Relaxed crystal structures

Dy3Hg5In (P63/mcm), relaxed in r2SCAN:
{"group": "P6_3/mcm", "cell": {"a": 8.879, "c": 6.299}, "sites": [["Dy", "6g", 0.3408, 0, 0.25], ["Hg", "4d", "1/3", "2/3", 0], ["Hg", "6g", 0.6727, 0, 0.25], ["In", "2b", 0, 0, 0]]}

Sm3Hg5Cd (P63/mcm), relaxed in r2SCAN:
{"group": "P6_3/mcm", "cell": {"a": 9.023, "c": 6.366}, "sites": [["Sm", "6g", 0.3492, 0, 0.25], ["Hg", "4d", "1/3", "2/3", 0], ["Hg", "6g", 0.6855, 0, 0.25], ["Cd", "2b", 0, 0, 0]]}

Sm3Hg5In (P63/mcm), relaxed in r2SCAN:
{"group": "P6_3/mcm", "cell": {"a": 9.019, "c": 6.418}, "sites": [["Sm", "6g", 0.3399, 0, 0.25], ["Hg", "4d", "1/3", "2/3", 0], ["Hg", "6g", 0.6722, 0, 0.25], ["In", "2b", 0, 0, 0]]}

CaNd5In3 (P-62m), relaxed in r2SCAN:
{"group": "P-62m", "cell": {"a": 9.624, "c": 6.954}, "sites": [["Ca", "2e", 0, 0, 0.2458], ["Nd", "3f", 0.3409, 0, 0], ["Nd", "3g", 0.6747, 0, 0.5], ["Nd", "4h", "1/3", "2/3", 0.2655], ["In", "3f", 0.6731, 0, 0], ["In", "3g", 0.3389, 0, 0.5]]}

Sc5MgIn3 (P63/mcm), relaxed in r2SCAN:
{"group": "P6_3/mcm", "cell": {"a": 8.723, "c": 6.212}, "sites": [["Sc", "4d", "1/3", "2/3", 0], ["Sc", "6g", 0.3164, 0, 0.25], ["Mg", "2b", 0, 0, 0], ["In", "6g", 0.651, 0, 0.25]]}

Dy3Hg5Tl (P63/mcm), relaxed in r2SCAN:
{"group": "P6_3/mcm", "cell": {"a": 8.897, "c": 6.331}, "sites": [["Dy", "6g", 0.3355, 0, 0.25], ["Hg", "4d", "1/3", "2/3", 0], ["Hg", "6g", 0.6648, 0, 0.25], ["Tl", "2b", 0, 0, 0]]}

Lu3Hg5Tl (P63/mcm), relaxed in r2SCAN:
{"group": "P6_3/mcm", "cell": {"a": 8.83, "c": 6.241}, "sites": [["Lu", "6g", 0.3373, 0, 0.25], ["Hg", "4d", "1/3", "2/3", 0], ["Hg", "6g", 0.6663, 0, 0.25], ["Tl", "2b", 0, 0, 0]]}
